Relaxed structures: I4/mmm Ba2HfS4(001) on P4/nmm TmOI(001)

5 cells of Ba2HfS4(001) on 8 of TmOI(001), with [120] along [110]; the film is strained by −1.0% and −1.0% in the plane and +0.7% along its normal. The learned potential PET-MAD placed the film on the substrate, for up to three pairs of terminations. DFT then relaxed up to 6 Å on each side of the interface, with the rest of the substrate held and the rest of the film rigid, and the same atoms of each slab alone.

The interface (30 Ba, 15 Hf, 32 I, 32 O, 60 S and 32 Tm atoms), relaxed in r2SCAN+rVV10:
201
Lattice="7.7054 7.7054 0 -7.7054 7.7054 0 0 0 53.76" pbc="T T F"
I -1.927 3.851 7.033
I 1.925 3.851 7.033
I -5.78 7.704 7.033
I -1.927 7.704 7.033
I 1.925 7.704 7.033
I 5.778 7.704 7.033
I -1.927 11.557 7.033
I 1.925 11.557 7.033
Tm 0.001 1.924 8.953
Tm -3.852 5.777 8.953
Tm 0.001 5.777 8.953
Tm 3.854 5.777 8.953
Tm -3.852 9.63 8.953
Tm 0.001 9.63 8.953
Tm 3.854 9.63 8.953
Tm 0.001 13.482 8.953
O -1.926 1.925 10.068
O -3.851 3.851 10.068
O 0.001 3.851 10.068
O -5.778 5.778 10.068
O -1.926 5.778 10.068
O 1.927 5.778 10.068
O -7.704 7.704 10.068
O -3.851 7.704 10.068
O 0.001 7.704 10.068
O 3.854 7.704 10.068
O -5.778 9.63 10.068
O -1.926 9.63 10.068
O 1.927 9.63 10.068
O -3.851 11.557 10.068
O 0.001 11.557 10.068
O -1.926 13.483 10.068
Tm -1.926 3.853 11.18
Tm 1.926 3.853 11.18
Tm -5.779 7.705 11.18
Tm -1.926 7.705 11.18
Tm 1.926 7.705 11.18
Tm 5.779 7.705 11.18
Tm -1.926 11.558 11.18
Tm 1.926 11.558 11.18
I 0 1.926 13.073
I -3.853 5.779 13.073
I 0 5.779 13.073
I 3.853 5.779 13.073
I -3.853 9.632 13.073
I 0 9.632 13.073
I 3.853 9.632 13.073
I 0 13.485 13.073
I -1.926 3.853 16.31
I 1.926 3.853 16.31
I -5.779 7.705 16.31
I -1.926 7.705 16.31
I 1.926 7.705 16.31
I 5.779 7.705 16.31
I -1.926 11.558 16.31
I 1.926 11.558 16.31
Tm 0.003 1.931 18.212
Tm -3.848 5.782 18.194
Tm 0.005 5.776 18.22
Tm 3.847 5.781 18.223
Tm -3.852 9.641 18.212
Tm -0.002 9.626 18.203
Tm 3.854 9.628 18.203
Tm -0.007 13.487 18.196
O -3.851 3.854 19.245
O -5.782 5.781 19.234
O -0.003 11.554 19.244
O -0.001 0.001 19.262
O -1.923 1.927 19.263
O 1.927 1.931 19.276
O 0.002 3.852 19.287
O 3.852 3.856 19.288
O -1.924 5.78 19.265
O 1.926 5.779 19.297
O 5.775 5.781 19.269
O -3.851 7.713 19.251
O 0.001 7.702 19.273
O 3.852 7.707 19.282
O -1.926 9.632 19.273
O 1.929 9.629 19.257
Tm 1.927 3.845 20.346
Tm -1.941 3.85 20.322
Tm -5.774 7.693 20.312
Tm -1.934 7.703 20.323
Tm 1.921 7.721 20.334
Tm 5.786 7.711 20.327
Tm -1.911 11.561 20.325
Tm 1.925 11.566 20.302
I 0.006 1.875 22.248
I -3.899 5.83 22.169
I 0.049 9.599 22.221
I -3.842 9.651 22.245
I 3.891 9.699 22.221
I -0.007 13.416 22.185
I -0.037 5.757 22.257
I 3.848 5.815 22.259
S 1.455 3.736 25.675
S -3.154 5.235 25.693
S 2.93 8.335 25.683
S -1.664 9.917 25.685
S -0.108 14.574 25.69
Ba -1.634 2.195 26.036
Ba -0.098 6.805 26.046
Ba -4.729 8.396 26.041
Ba 1.423 11.422 26.046
Ba 4.489 5.282 26.051
Hf 1.432 3.737 28.224
Hf -3.19 5.275 28.22
S -5.501 6.047 28.236
S -2.424 7.59 28.245
Hf 2.97 8.359 28.221
Hf -1.652 9.902 28.221
S -0.876 12.215 28.247
Hf -0.108 14.528 28.219
S 0.666 1.428 28.27
S -0.876 4.503 28.265
S 2.2 6.047 28.273
S 5.283 7.593 28.252
S 0.658 9.132 28.263
S -3.961 10.675 28.272
S 3.739 10.668 28.254
Ba -1.651 2.196 30.522
Ba 4.514 5.278 30.522
Ba -0.11 6.819 30.522
Ba -4.733 8.36 30.522
Ba 1.432 11.442 30.522
S 1.433 3.736 30.828
S -3.191 5.278 30.828
S 2.974 8.36 30.828
S -1.649 9.901 30.828
S -0.108 14.524 30.828
S -1.65 2.195 33.613
S 4.515 5.277 33.613
S -0.109 6.818 33.613
S -4.732 8.359 33.613
S 1.432 11.441 33.613
Ba 1.432 3.736 33.918
Ba -3.192 5.277 33.918
Ba 2.973 8.359 33.918
Ba -1.65 9.9 33.918
Ba -0.109 14.524 33.918
S 0.66 1.424 36.183
Hf -1.651 2.196 36.184
S -0.878 4.507 36.181
Hf 4.513 5.278 36.184
S -5.502 6.048 36.181
S 2.201 6.048 36.183
Hf -0.11 6.819 36.184
S -2.422 7.589 36.183
S 5.286 7.589 36.181
Hf -4.734 8.36 36.184
S 0.663 9.13 36.181
S -3.961 10.672 36.181
S 3.743 10.671 36.183
Hf 1.431 11.443 36.184
S -0.881 12.212 36.183
Ba 1.432 3.737 38.447
Ba -3.192 5.278 38.447
Ba 2.973 8.36 38.447
Ba -1.651 9.901 38.447
Ba -0.11 14.525 38.447
S -1.649 2.195 38.754
S 4.515 5.277 38.754
S -0.109 6.819 38.754
S -4.732 8.36 38.754
S 1.433 11.442 38.754
S 1.432 3.736 41.538
S -3.191 5.277 41.538
S 2.974 8.359 41.538
S -1.65 9.9 41.538
S -0.109 14.524 41.538
Ba -1.651 2.195 41.843
Ba 4.514 5.277 41.843
Ba -0.109 6.818 41.843
Ba -4.733 8.359 41.843
Ba 1.432 11.441 41.843
S 0.662 1.423 44.097
Hf 1.43 3.735 44.141
S -0.88 4.504 44.099
Hf -3.193 5.276 44.141
S -5.504 6.045 44.099
S 2.203 6.046 44.097
S -2.42 7.587 44.097
S 5.284 7.586 44.099
Hf 2.972 8.358 44.141
S 0.661 9.127 44.099
Hf -1.652 9.899 44.141
S -3.963 10.668 44.099
S 3.744 10.669 44.097
S -0.879 12.21 44.097
Hf -0.111 14.522 44.141
Ba -1.65 2.194 46.264
Ba 4.514 5.276 46.264
Ba -0.109 6.817 46.264
Ba -4.732 8.359 46.264
Ba 1.432 11.441 46.264
S 1.434 3.733 46.671
S -3.189 5.274 46.671
S 2.975 8.356 46.671
S -1.648 9.897 46.671
S -0.107 14.521 46.671

The strained slab of I4/mmm Ba2HfS4(001) alone (30 Ba, 15 Hf and 60 S atoms), relaxed in r2SCAN+rVV10:
105
Lattice="7.7054 7.7054 0 -7.7054 7.7054 0 0 0 34.56" pbc="T T F"
S 1.433 3.737 6.778
S -3.191 5.278 6.778
S 2.974 8.36 6.778
S -1.649 9.901 6.778
S -0.108 14.524 6.778
Ba -1.651 2.197 7.166
Ba 4.513 5.279 7.166
Ba -0.11 6.82 7.166
Ba -4.733 8.361 7.166
Ba 1.431 11.443 7.166
Hf 1.431 3.737 9.313
Hf -3.192 5.278 9.313
Hf 2.972 8.36 9.313
Hf -1.651 9.902 9.313
Hf -0.11 14.525 9.313
S 0.662 1.425 9.357
S -0.88 4.508 9.357
S -5.503 6.05 9.357
S 2.203 6.049 9.357
S -2.42 7.59 9.357
S 5.285 7.591 9.357
S 0.661 9.132 9.357
S -3.962 10.673 9.357
S 3.744 10.672 9.357
S -0.879 12.213 9.357
Ba -1.651 2.197 11.619
Ba 4.514 5.279 11.619
Ba -0.11 6.82 11.619
Ba -4.733 8.361 11.619
Ba 1.431 11.444 11.619
S 1.433 3.738 11.925
S -3.191 5.279 11.925
S 2.974 8.361 11.925
S -1.65 9.902 11.925
S -0.109 14.525 11.925
S -1.65 2.196 14.71
S 4.514 5.278 14.71
S -0.109 6.819 14.71
S -4.732 8.36 14.71
S 1.432 11.443 14.71
Ba 1.432 3.737 15.015
Ba -3.192 5.278 15.015
Ba 2.973 8.36 15.015
Ba -1.651 9.901 15.015
Ba -0.109 14.525 15.015
S 0.66 1.425 17.28
Hf -1.652 2.197 17.281
S -0.878 4.508 17.278
Hf 4.513 5.279 17.281
S -5.502 6.049 17.278
S 2.201 6.049 17.28
Hf -0.11 6.82 17.281
S -2.422 7.59 17.28
S 5.286 7.59 17.278
Hf -4.734 8.361 17.281
S 0.663 9.132 17.278
S -3.961 10.673 17.278
S 3.743 10.672 17.28
Hf 1.431 11.444 17.281
S -0.881 12.213 17.28
Ba 1.431 3.738 19.544
Ba -3.192 5.279 19.544
Ba 2.973 8.361 19.544
Ba -1.651 9.903 19.544
Ba -0.11 14.526 19.544
S -1.65 2.196 19.851
S 4.515 5.279 19.851
S -0.109 6.82 19.851
S -4.732 8.361 19.851
S 1.433 11.443 19.851
S 1.432 3.737 22.635
S -3.191 5.278 22.635
S 2.973 8.36 22.635
S -1.65 9.901 22.635
S -0.109 14.525 22.635
Ba -1.651 2.196 22.94
Ba 4.514 5.278 22.94
Ba -0.109 6.819 22.94
Ba -4.733 8.36 22.94
Ba 1.432 11.443 22.94
S 0.662 1.424 25.195
Hf 1.43 3.736 25.238
S -0.88 4.505 25.196
Hf -3.193 5.277 25.238
S -5.504 6.046 25.196
S 2.203 6.047 25.195
S -2.42 7.588 25.195
S 5.284 7.587 25.196
Hf 2.972 8.359 25.238
S 0.661 9.128 25.196
Hf -1.652 9.9 25.238
S -3.963 10.669 25.196
S 3.744 10.67 25.195
S -0.879 12.211 25.195
Hf -0.111 14.524 25.238
Ba -1.65 2.195 27.361
Ba 4.514 5.277 27.361
Ba -0.109 6.819 27.361
Ba -4.732 8.36 27.361
Ba 1.432 11.442 27.361
S 1.434 3.734 27.768
S -3.189 5.275 27.768
S 2.975 8.357 27.768
S -1.648 9.899 27.768
S -0.107 14.522 27.768
